Relaxed structures from a DFT study of interstitial Cl in a stack of amorphous Al2O3 between Mo(110) electrodes with 6.2 more O per nm²

They can include metastable forms and reference structures, such as a clean host or a free molecule. Learned potentials proposed many of the starting structures, and made any amorphous part.

A periodic cell (Al66ClMo80O113), relaxed in r2SCAN:
260
Lattice="10.3305 0 0 -0.961 10.8722 0 -0.2995 -0.2662 28.168" pbc="T T T"
Mo 9.409 2.933 0.009
Mo 6.549 3.804 0.033
Mo 8.829 5.797 0.011
Mo 3.443 9.874 0.043
Mo 6.915 1.084 0.106
Mo 4.288 1.646 0.077
Mo 1.1 5.25 0.097
Mo 0.865 10.573 0.084
Mo 3.599 7.203 0.175
Mo 2.716 3.402 2.143
Mo -0.423 9.528 2.117
Mo 7.302 10.129 2.114
Mo 2.972 0.677 2.189
Mo 0.326 1.354 2.233
Mo 7.979 1.978 2.208
Mo 5.345 2.685 2.242
Mo 0.045 4.036 2.226
Mo 7.731 4.746 2.173
Mo 5.103 5.414 2.24
Mo 2.466 6.108 2.213
Mo -0.189 6.84 2.211
Mo 7.49 7.488 2.161
Mo 4.88 8.128 2.176
Mo 4.652 10.79 2.233
Mo 2.188 8.834 2.269
Mo 9.435 0.334 4.41
Mo 6.833 0.996 4.436
Mo 4.165 1.683 4.438
Mo 1.518 2.361 4.429
Mo 9.197 3.065 4.432
Mo 6.57 3.699 4.443
Mo 3.919 4.414 4.44
Mo 1.273 5.097 4.434
Mo 8.95 5.762 4.43
Mo 6.318 6.441 4.387
Mo 1.025 7.818 4.405
Mo 8.699 8.499 4.409
Mo 3.459 9.836 4.43
Mo 0.785 10.51 4.432
Mo 3.678 7.137 4.456
Mo 6.072 9.177 4.454
Mo 3.011 0.673 6.625
Mo 0.334 1.331 6.643
Mo 5.4 2.687 6.649
Mo 2.714 3.382 6.643
Mo 7.739 4.729 6.648
Mo 5.095 5.395 6.643
Mo -0.159 6.749 6.636
Mo 7.484 7.459 6.579
Mo -0.417 9.526 6.608
Mo 8.01 1.988 6.689
Mo 0.075 4.03 6.662
Mo 2.476 6.086 6.663
Mo 4.898 8.097 6.713
Mo 2.265 8.786 6.669
Mo 7.287 10.164 6.733
Mo 5.656 -0.056 6.78
Mo 8.678 8.164 8.706
Mo 1.076 10.54 8.743
Mo 4.165 1.633 8.81
Mo 9.192 3.014 8.774
Mo 4.023 4.27 8.835
Mo 9.001 5.721 8.762
Mo 1.064 7.911 8.753
Mo 9.397 0.411 8.902
Mo 1.522 2.362 8.894
Mo 6.649 3.612 8.887
Mo 1.355 5.086 8.876
Mo 6.302 6.287 8.859
Mo 6.107 8.946 9.024
Mo 3.562 9.712 8.959
Mo 6.787 0.972 9.062
Mo 3.657 7.129 9.052
O 2.606 1.136 10.202
O 2.363 3.847 10.235
O 4.654 5.728 10.232
O 1.801 6.696 10.223
O 7.253 7.644 10.216
O 4.996 0.397 10.254
O -0.044 2.114 10.317
O -0.18 5.086 10.252
Cl -0.627 9.773 10.267
O 6.888 10.491 10.3
O 4.514 8.51 10.523
O 6.549 4.269 10.954
Al 0.258 6.577 11.42
Al 3.694 0.418 11.611
O 7.203 1.566 11.727
Al 2.726 3.295 11.84
Al 5.29 5.193 11.852
Al 7.557 7.344 11.937
Al 8.096 0.113 12.069
Al -0.105 2.233 12.099
Al 7.312 3.203 12.117
O 3.983 2.104 12.172
O 8.909 6.295 12.166
O 0.464 8.229 12.198
O 5.883 6.82 12.379
Al 4.6 8.189 12.432
O 7.969 8.997 12.448
O 9.824 0.55 12.45
O 9.014 3.469 12.541
O 1.304 10.523 12.456
O 3.657 4.656 12.622
Al -0.404 9.872 12.609
O 3.703 9.959 12.634
O 0.889 5.554 12.748
O 3.065 7.356 12.754
O 1.399 2.795 12.905
Al 2.013 8.873 12.879
O 6.038 3.894 13.333
Al 9.563 4.98 13.388
Al 2.488 5.822 13.426
Al 4.676 2.687 13.683
O 6.559 10.604 13.766
Al 4.757 10.488 14.141
O 5.038 8.617 14.193
Al 7.759 9.384 14.189
O 5.579 1.393 14.346
O 8.13 5.403 14.428
O -0.816 9.661 14.387
O 1.741 8.666 14.594
Al 1.719 3.254 14.77
O 0.061 4.13 14.83
O 3.363 2.531 14.882
Al 6.747 4.374 14.941
O 2.254 5.116 15.046
O 7.402 7.964 15.107
O 7.968 3.095 15.446
O -0.196 6.968 15.456
Al 0.176 8.729 15.534
Al 8.397 6.612 15.633
O 3.674 10.516 15.623
O 5.878 5.878 15.681
Al 5.608 7.733 15.674
Al 2.838 9.05 15.919
Al 4.662 1.521 15.991
O 5.542 3.415 16.117
Al 0.798 5.597 16.125
O 0.943 2.343 16.227
Al 9.588 3.202 16.261
O 3.895 7.73 16.376
Al 7.095 2.662 16.931
O 1.375 9.301 16.861
O 6.328 9.144 17.03
O 9.209 9.134 17.041
O 6.149 1.161 17.112
O -0.453 4.74 17.177
Al 5.564 4.978 17.256
O 8.085 6.673 17.354
O 3.461 1.411 17.485
O 1.704 6.423 17.456
O 8.753 2.151 17.597
Al 1.724 1.74 17.674
Al 7.768 8.371 17.711
O 7.108 4.255 17.831
Al 3.556 6.713 17.79
O 3.85 4.84 17.931
Al 5.682 10.531 17.913
O 5.416 6.658 18.135
Al 0.2 9.599 18.058
Al 8.669 5.267 18.513
O 1.145 0.358 18.641
O 4.172 9.936 18.591
Al 4.152 0.517 18.854
O 1.661 3.009 18.938
Al 1.12 6.849 19.089
O 7.551 0.341 19.308
Al 8.466 1.96 19.33
Al 2.95 4.184 19.262
O 2.945 7.599 19.284
O -0.537 6.406 19.5
O 7.559 8.225 19.51
O 0.322 8.597 19.482
Al 6.261 6.88 19.649
O 9.246 3.81 19.72
O 7.45 5.673 19.934
O 2.176 10.37 19.91
O 5.098 1.368 19.992
O 2.029 5.502 20.052
Al 0.424 3.065 20.201
Al 3.383 9.115 20.156
O 9.949 1.446 20.333
O 7.149 2.745 20.303
Al 9.161 7.901 20.403
Al 1.494 -0.165 20.47
O 3.787 3.527 20.666
Al 6.471 0.407 20.802
O 4.908 6.643 20.764
Al 7.728 4.304 20.95
Al 3.141 6.561 20.987
Al 5.439 2.811 21.056
O 4.756 9.65 21.157
O -0.874 9.814 21.294
O 2.598 8.112 21.689
Al 9.492 0.489 21.841
O 1.958 0.796 21.833
O 1.092 3.543 21.804
O 6.096 4.389 21.88
O 6.91 10.58 21.941
O 6.022 1.531 22.224
Al 2.876 3.801 22.223
O 9.069 7.534 22.192
O 8.861 4.708 22.291
O 3.432 5.492 22.433
Al 5.31 5.919 22.425
O 8.911 2.109 22.468
Al 5.873 9.193 22.456
O 6.274 7.487 22.664
Al -0.373 3.463 22.834
Al -1.002 9.15 23.138
Al 2.983 0.876 23.206
Al 7.371 1.918 23.235
O 3.654 2.567 23.214
Al 8.917 6.138 23.286
Al 2.207 8.544 23.347
O -0.147 0.118 23.492
O 2.838 10.178 23.661
O 0.508 8.572 23.875
O 5.34 9.208 24.162
O 7.113 3.294 24.308
O 0.033 5.781 24.275
O 5.154 5.911 24.318
O 7.916 8.976 24.33
O 0.138 3.017 24.415
O 7.606 6.13 24.438
Al 6.592 7.676 24.547
O 7.359 0.828 24.615
O 2.512 7.299 24.597
Al 0.471 1.254 24.742
O 2.199 1.3 24.757
O 2.558 4.315 24.846
Al 4.139 10.273 24.941
Al 6.454 4.793 25.041
Al 3.491 5.853 25.021
Al 3.533 2.662 25.145
Al 0.695 7.258 25.198
Al 7.525 10.495 25.237
O 4.834 1.133 25.305
Al 0.822 4.449 25.348
Al 6.289 2.148 25.485
O 5.107 3.572 25.683
O 9.898 0.424 25.993
O 1.195 5.963 26.443
O 6.586 7.721 26.441
O -0.364 8.072 26.45
O 4.141 9.451 26.489
O 4.065 5.871 26.739
O 0.36 3.472 26.847
O 7.03 4.964 26.796
O 7.298 2.292 26.938
O 2.981 2.627 26.939
O 6.771 10.386 26.905
Mo 5.881 6.335 27.949
Mo 8.385 7.899 27.866
Mo 5.68 8.902 27.969
Mo 9.39 0.238 28.067
Mo 3.849 4.209 28.116
Mo 0.7 7.507 28.148
Mo 1.344 2.152 28.162

A periodic cell (Al66ClMo80O113), relaxed in r2SCAN:
260
Lattice="10.3305 0 0 -0.961 10.8722 0 -0.2995 -0.2662 28.168" pbc="T T T"
Mo 9.401 2.936 0.011
Mo 6.538 3.793 0.027
Mo 8.82 5.785 0.01
Mo 3.44 9.882 0.047
Mo 6.906 1.08 0.101
Mo 4.281 1.635 0.07
Mo 1.081 5.234 0.091
Mo 0.844 10.567 0.078
Mo 3.596 7.197 0.165
Mo 2.705 3.387 2.145
Mo -0.433 9.518 2.112
Mo 7.288 10.122 2.116
Mo 2.958 0.668 2.196
Mo 0.313 1.347 2.232
Mo 7.967 1.971 2.201
Mo 5.335 2.674 2.24
Mo 0.033 4.027 2.233
Mo 7.719 4.736 2.175
Mo 5.09 5.402 2.236
Mo 2.456 6.094 2.2
Mo -0.2 6.83 2.207
Mo 7.475 7.476 2.158
Mo 4.864 8.121 2.176
Mo 4.641 10.78 2.23
Mo 2.177 8.827 2.257
Mo 9.422 0.32 4.402
Mo 6.823 0.995 4.447
Mo 4.156 1.67 4.437
Mo 1.503 2.354 4.44
Mo 9.187 3.054 4.438
Mo 6.556 3.695 4.44
Mo 3.909 4.394 4.426
Mo 1.266 5.087 4.424
Mo 8.935 5.755 4.436
Mo 6.307 6.437 4.393
Mo 3.67 7.123 4.444
Mo 1.022 7.799 4.388
Mo 8.688 8.488 4.401
Mo 6.064 9.171 4.448
Mo 3.45 9.828 4.433
Mo 0.776 10.506 4.431
Mo 5.376 2.664 6.649
Mo 2.687 3.355 6.633
Mo 5.079 5.378 6.619
Mo 2.462 6.038 6.641
Mo -0.184 6.738 6.629
Mo 7.492 7.464 6.593
Mo -0.407 9.515 6.571
Mo 2.995 0.639 6.658
Mo 0.294 1.323 6.675
Mo 7.983 1.971 6.68
Mo 0.036 4.018 6.683
Mo 7.722 4.722 6.654
Mo 4.891 8.079 6.711
Mo 2.271 8.763 6.66
Mo 7.268 10.152 6.721
Mo 4.68 10.787 6.783
Mo 8.878 5.842 8.738
Mo 1.092 7.779 8.719
Mo 8.916 8.432 8.719
Mo 4.146 1.594 8.804
Mo 3.946 4.255 8.838
Mo 6.201 6.212 8.786
Mo 0.989 10.392 8.803
Mo 9.422 0.442 8.945
Mo 1.551 2.29 8.878
Mo 9.191 3.109 8.861
Mo 6.608 3.574 8.881
Mo 1.303 5.05 8.864
Mo 3.646 7.083 9.042
Mo 6.2 8.914 8.972
Mo 3.554 9.658 8.957
Mo 6.807 0.976 9.054
O -0.406 4.713 10.015
O 7.432 7.482 10.062
O 5.018 0.369 10.228
O 2.623 1.055 10.181
O 2.308 3.799 10.234
O 4.595 5.687 10.249
O -0.069 2.046 10.315
O 1.65 6.62 10.307
O 6.875 10.489 10.294
O 4.546 8.476 10.5
Cl -0.677 9.92 10.461
O 6.532 4.227 10.944
Al 3.758 0.445 11.601
Al 0.318 6.794 11.556
O 7.227 1.536 11.762
Al 2.72 3.317 11.845
Al 5.286 5.168 11.835
Al 7.559 7.333 11.832
Al 8.102 0.064 12.095
O 4.006 2.143 12.136
Al -0.125 2.25 12.099
Al 7.305 3.179 12.115
O 8.974 6.347 12.1
O 5.907 6.792 12.311
O 0.516 8.383 12.309
Al 4.645 8.177 12.4
O 7.77 8.989 12.418
O 9.006 3.496 12.522
O 9.826 0.587 12.554
O 3.65 4.667 12.633
O 3.757 9.961 12.626
O 1.408 10.65 12.583
Al -0.267 10.054 12.735
O 0.894 5.61 12.761
O 3.084 7.385 12.772
O 1.388 2.817 12.897
Al 2.109 8.956 12.95
O 6.037 3.895 13.327
Al 9.575 4.996 13.365
Al 2.507 5.845 13.44
Al 4.672 2.696 13.677
O 6.586 10.643 13.838
O 5.084 8.606 14.173
Al 7.733 9.351 14.169
Al 4.796 10.487 14.157
O 5.562 1.393 14.334
O 8.134 5.427 14.382
O -0.837 9.645 14.399
O 1.763 8.697 14.639
Al 1.718 3.262 14.767
O 0.062 4.139 14.817
O 3.358 2.536 14.87
Al 6.753 4.387 14.924
O 2.26 5.122 15.049
O 7.42 7.957 15.136
O 7.973 3.122 15.44
O -0.185 6.968 15.453
Al 8.41 6.599 15.63
Al 0.179 8.726 15.555
O 3.705 10.508 15.632
O 5.887 5.875 15.675
Al 5.621 7.732 15.673
Al 4.67 1.526 15.986
Al 2.852 9.063 15.975
O 5.544 3.416 16.107
Al 0.807 5.601 16.126
O 0.947 2.349 16.224
Al 9.593 3.207 16.254
O 3.907 7.726 16.374
Al 7.1 2.67 16.922
O 1.378 9.3 16.896
O 6.325 9.138 17.029
O 9.216 9.122 17.049
O 6.159 1.167 17.101
O -0.446 4.745 17.168
Al 5.569 4.973 17.252
O 8.091 6.661 17.35
O 3.464 1.409 17.476
O 1.712 6.427 17.456
O 8.757 2.156 17.585
Al 1.727 1.741 17.675
Al 7.765 8.36 17.7
O 7.109 4.253 17.833
Al 3.566 6.707 17.788
O 3.853 4.837 17.929
Al 5.685 10.533 17.901
O 5.424 6.652 18.132
Al 0.188 9.61 18.07
Al 8.679 5.27 18.513
O 4.171 9.935 18.57
O 1.153 0.364 18.651
Al 4.157 0.52 18.85
O 1.663 3.013 18.933
Al 1.137 6.858 19.092
O 7.552 0.339 19.297
Al 8.465 1.957 19.319
Al 2.953 4.184 19.263
O 2.949 7.602 19.278
O -0.527 6.44 19.481
O 7.558 8.226 19.502
O 0.328 8.643 19.522
Al 6.266 6.877 19.648
O 9.258 3.826 19.712
O 7.464 5.679 19.935
O 2.2 10.373 19.916
O 5.111 1.371 19.978
O 2.034 5.505 20.051
Al 3.398 9.113 20.147
Al 0.424 3.053 20.195
O 9.93 1.45 20.326
O 7.158 2.749 20.294
Al 9.152 7.91 20.411
Al 0.548 10.631 20.478
O 3.791 3.523 20.663
Al 6.479 0.406 20.796
O 4.909 6.638 20.758
Al 7.739 4.305 20.946
Al 5.448 2.812 21.046
Al 3.145 6.556 20.993
O 4.768 9.645 21.145
O -0.899 9.802 21.306
O 2.6 8.108 21.686
Al 9.499 0.488 21.84
O 1.938 0.743 21.841
O 1.099 3.528 21.798
O 6.103 4.389 21.873
O 6.908 10.585 21.939
O 6.026 1.534 22.214
Al 2.88 3.792 22.224
O 9.07 7.523 22.195
O 8.871 4.703 22.287
O 3.439 5.483 22.432
Al 5.316 5.916 22.421
O 8.917 2.106 22.467
Al 5.878 9.193 22.455
O 6.278 7.484 22.654
Al -0.365 3.457 22.832
Al -1.009 9.142 23.145
Al 2.971 0.856 23.206
Al 7.376 1.911 23.229
O 3.646 2.545 23.207
Al 8.92 6.129 23.288
Al 2.206 8.536 23.347
O -0.162 0.111 23.503
O 2.838 10.167 23.663
O 0.506 8.564 23.873
O 5.334 9.197 24.156
O 7.122 3.288 24.303
O 0.035 5.772 24.277
O 5.159 5.916 24.315
O 7.908 8.966 24.329
O 0.143 3.01 24.411
O 7.605 6.121 24.434
Al 6.583 7.664 24.544
O 7.357 0.82 24.608
O 2.509 7.288 24.594
Al 0.467 1.249 24.748
O 2.195 1.287 24.758
O 2.559 4.306 24.836
Al 4.136 10.258 24.946
Al 6.454 4.783 25.036
Al 3.493 5.844 25.017
Al 3.532 2.649 25.142
Al 0.694 7.249 25.199
Al 7.526 10.491 25.231
O 4.833 1.118 25.312
Al 0.825 4.439 25.347
Al 6.289 2.138 25.476
O 5.107 3.562 25.657
O 9.893 0.42 25.998
O 1.197 5.953 26.446
O 6.582 7.711 26.438
O -0.366 8.066 26.447
O 4.136 9.421 26.487
O 4.064 5.857 26.735
O 0.361 3.456 26.84
O 7.019 4.958 26.794
O 7.293 2.287 26.934
O 2.979 2.62 26.938
O 6.76 10.381 26.896
Mo 5.875 6.332 27.946
Mo 8.383 7.894 27.867
Mo 5.678 8.898 27.962
Mo 9.377 0.227 28.069
Mo 3.836 4.207 28.127
Mo 0.691 7.496 28.149
Mo 1.338 2.14 28.161

A periodic cell (Al66ClMo80O113), relaxed in r2SCAN:
260
Lattice="10.3305 0 0 -0.961 10.8722 0 -0.2995 -0.2662 28.168" pbc="T T T"
Mo 1.61 2.513 0.002
Mo 9.365 3.028 0.015
Mo 4.06 4.58 0.004
Mo 8.802 5.869 0.019
Mo 3.421 10.004 0.04
Mo 6.894 1.166 0.094
Mo 4.252 1.733 0.085
Mo 1.048 5.332 0.088
Mo 0.82 10.685 0.069
Mo 3.569 7.297 0.159
Mo 7.45 7.587 2.147
Mo -0.455 9.628 2.102
Mo 7.26 10.24 2.11
Mo 5.571 0.029 2.221
Mo 2.931 0.788 2.195
Mo 0.284 1.469 2.244
Mo 7.933 2.101 2.185
Mo 5.307 2.803 2.228
Mo 2.669 3.509 2.15
Mo 7.678 4.868 2.167
Mo 5.059 5.516 2.233
Mo 2.421 6.222 2.201
Mo -0.231 6.95 2.203
Mo 4.827 8.238 2.173
Mo 2.144 8.95 2.244
Mo -0.003 4.158 2.251
Mo 9.414 0.461 4.37
Mo 6.787 1.139 4.426
Mo 4.119 1.819 4.424
Mo 1.487 2.482 4.433
Mo 9.137 3.212 4.438
Mo 6.526 3.836 4.44
Mo 3.875 4.535 4.437
Mo 1.213 5.221 4.415
Mo 6.277 6.571 4.409
Mo 3.629 7.249 4.441
Mo 0.983 7.938 4.398
Mo 8.667 8.623 4.4
Mo 6.042 9.297 4.395
Mo 3.406 9.966 4.425
Mo 0.75 10.634 4.439
Mo 8.897 5.913 4.454
Mo 0.271 1.499 6.621
Mo 2.665 3.489 6.622
Mo 2.409 6.212 6.634
Mo 7.433 7.662 6.644
Mo 4.817 8.238 6.648
Mo -0.457 9.654 6.631
Mo 7.274 10.354 6.563
Mo 5.576 0.128 6.661
Mo 2.934 0.742 6.706
Mo 7.971 2.165 6.674
Mo 5.351 2.803 6.665
Mo 0.013 4.188 6.666
Mo 7.674 4.92 6.698
Mo 5.071 5.527 6.675
Mo -0.242 6.917 6.673
Mo 2.179 8.916 6.7
Mo 6.219 9.606 8.626
Mo 8.858 5.996 8.74
Mo 9.563 0.566 8.847
Mo 4.142 1.72 8.845
Mo 3.855 4.263 8.844
Mo 6.17 6.739 8.822
Mo 3.573 9.768 8.797
Mo 1.496 2.443 8.88
Mo 9.197 3.341 8.883
Mo 6.6 3.758 8.907
Mo 1.302 5.211 8.87
Mo 3.481 6.926 8.886
Mo 0.926 8.085 8.9
Mo 8.757 8.713 8.925
Mo 0.824 10.672 8.886
Mo 6.776 1.377 9.205
O -0.338 5.037 10.134
O 7.758 7.14 10.148
O 5.024 0.426 10.187
O 4.594 5.658 10.217
O 2.047 9.63 10.217
O 7.584 10.069 10.189
O 2.547 1.351 10.342
O -0.115 2.15 10.275
O 2.236 3.908 10.255
O 1.659 6.721 10.267
Cl 4.957 8.439 10.517
O 6.58 4.141 10.993
O 7.378 1.318 11.393
Al 3.651 0.147 11.503
Al 0.245 6.487 11.48
Al 2.767 2.899 11.642
Al 5.255 5.023 11.788
Al 7.609 7.093 11.914
Al 7.293 10.673 11.907
Al -0.071 2.075 12.061
Al 7.311 2.949 12.069
O 4.064 1.811 12.186
O 0.456 8.163 12.2
O 9.94 0.34 12.295
O 8.972 6.119 12.277
O 5.926 6.598 12.44
O 7.905 8.763 12.423
O 8.996 3.24 12.559
O 3.693 4.36 12.568
O 1.361 10.43 12.607
O 0.905 5.377 12.713
O 3.76 9.677 12.692
Al -0.291 9.774 12.659
O 1.442 2.609 12.849
Al 4.681 7.914 12.831
O 3.112 7.129 12.863
Al 2.06 8.726 12.9
O 6.093 3.652 13.327
Al 9.574 4.779 13.395
Al 2.517 5.527 13.366
Al 4.669 2.52 13.649
O 6.596 10.475 13.616
Al 4.805 10.385 14.143
Al 7.731 9.195 14.154
O 5.643 1.272 14.352
O 5.177 8.514 14.393
O -0.843 9.515 14.377
O 8.159 5.233 14.466
O 1.749 8.545 14.617
Al 1.743 3.06 14.728
O 0.082 3.94 14.797
O 3.391 2.356 14.883
Al 6.766 4.202 14.924
O 2.277 4.912 15.021
O 7.465 7.845 15.214
O 7.988 2.926 15.454
O -0.154 6.837 15.473
Al 8.446 6.454 15.65
Al 0.181 8.618 15.561
O 3.696 10.405 15.615
O 5.901 5.735 15.683
Al 5.673 7.597 15.894
Al 2.851 8.948 15.935
Al 4.689 1.401 15.989
O 5.563 3.278 16.138
Al 0.843 5.451 16.105
O 0.96 2.19 16.211
Al 9.611 3.05 16.246
O 3.899 7.631 16.414
Al 7.122 2.527 16.946
O 1.408 9.193 16.893
O 6.173 1.033 17.125
O -0.431 4.601 17.144
O 6.359 9.032 17.109
O 9.275 9.046 17.058
Al 5.591 4.838 17.242
O 8.135 6.555 17.375
O 3.479 1.316 17.491
O 1.739 6.268 17.454
O 8.784 2.033 17.616
Al 1.742 1.64 17.67
Al 7.847 8.271 17.699
O 7.137 4.132 17.838
Al 3.569 6.603 17.803
O 3.903 4.745 17.958
Al 5.702 10.431 17.965
O 5.466 6.582 18.074
Al 0.258 9.497 18.115
Al 8.688 5.127 18.492
O 1.139 0.279 18.641
O 4.173 9.859 18.625
Al 4.153 0.441 18.871
O 1.684 2.925 18.934
Al 1.134 6.725 19.072
O 7.575 0.272 19.34
Al 2.978 4.092 19.267
O 2.962 7.521 19.282
Al 8.502 1.885 19.351
O -0.496 6.204 19.502
O 7.613 8.12 19.497
O 0.314 8.405 19.472
Al 6.291 6.8 19.612
O 9.25 3.696 19.72
O 7.471 5.587 19.919
O 2.127 10.302 19.911
O 5.099 1.31 19.998
O 2.069 5.417 20.048
Al 0.459 3.031 20.209
Al 3.364 9.058 20.175
O 7.162 2.661 20.327
O -0.299 1.386 20.366
Al 9.183 7.682 20.358
Al 1.475 -0.041 20.504
O 3.798 3.462 20.683
O 4.944 6.588 20.734
Al 6.477 0.371 20.817
Al 7.735 4.234 20.96
Al 3.17 6.514 20.963
Al 5.441 2.757 21.065
O 4.751 9.62 21.169
O -0.793 9.859 21.342
O 2.629 8.065 21.682
O 2.054 0.887 21.841
O 1.101 3.541 21.809
Al 9.495 0.471 21.876
O 6.106 4.342 21.872
O 6.923 10.55 21.949
O 6.012 1.488 22.245
Al 2.889 3.782 22.229
O 9.085 7.503 22.161
O 8.867 4.693 22.29
O 3.455 5.468 22.415
Al 5.324 5.884 22.421
O 8.908 2.109 22.451
Al 5.878 9.169 22.456
O 6.269 7.463 22.67
Al -0.361 3.452 22.837
Al -0.973 9.145 23.096
Al 3.049 0.9 23.237
Al 7.369 1.929 23.23
O 3.698 2.603 23.259
Al 8.919 6.128 23.284
Al 2.224 8.539 23.327
O -0.147 0.135 23.529
O 2.856 10.171 23.656
O 0.523 8.572 23.848
O 5.36 9.209 24.165
O 7.097 3.309 24.295
O 0.036 5.792 24.271
O 5.151 5.875 24.314
O 7.942 8.978 24.303
O 0.159 3.021 24.418
O 7.611 6.139 24.441
Al 6.615 7.698 24.549
O 7.409 0.853 24.615
O 2.519 7.31 24.587
Al 0.508 1.266 24.763
O 2.234 1.314 24.776
O 2.567 4.342 24.862
Al 4.152 10.271 24.939
Al 3.497 5.877 25.03
Al 6.458 4.806 25.054
Al 3.549 2.697 25.172
Al 0.691 7.284 25.189
Al 7.583 10.514 25.216
O 4.861 1.141 25.275
Al 0.827 4.477 25.346
Al 6.314 2.148 25.482
O 5.145 3.576 25.759
O 9.948 0.424 26.021
O 1.192 6.011 26.441
O 6.583 7.778 26.437
O -0.389 8.108 26.424
O 4.127 9.459 26.489
O 4.057 5.934 26.746
O 0.32 3.543 26.843
O 7.017 5.042 26.802
O 7.314 2.362 26.927
O 2.956 2.701 26.947
O 6.771 10.448 26.885
Mo 8.365 7.992 27.866
Mo 5.863 6.419 27.954
Mo 5.666 8.98 27.957
Mo 9.352 0.323 28.072
Mo 6.188 3.597 28.139
Mo 0.671 7.599 28.135
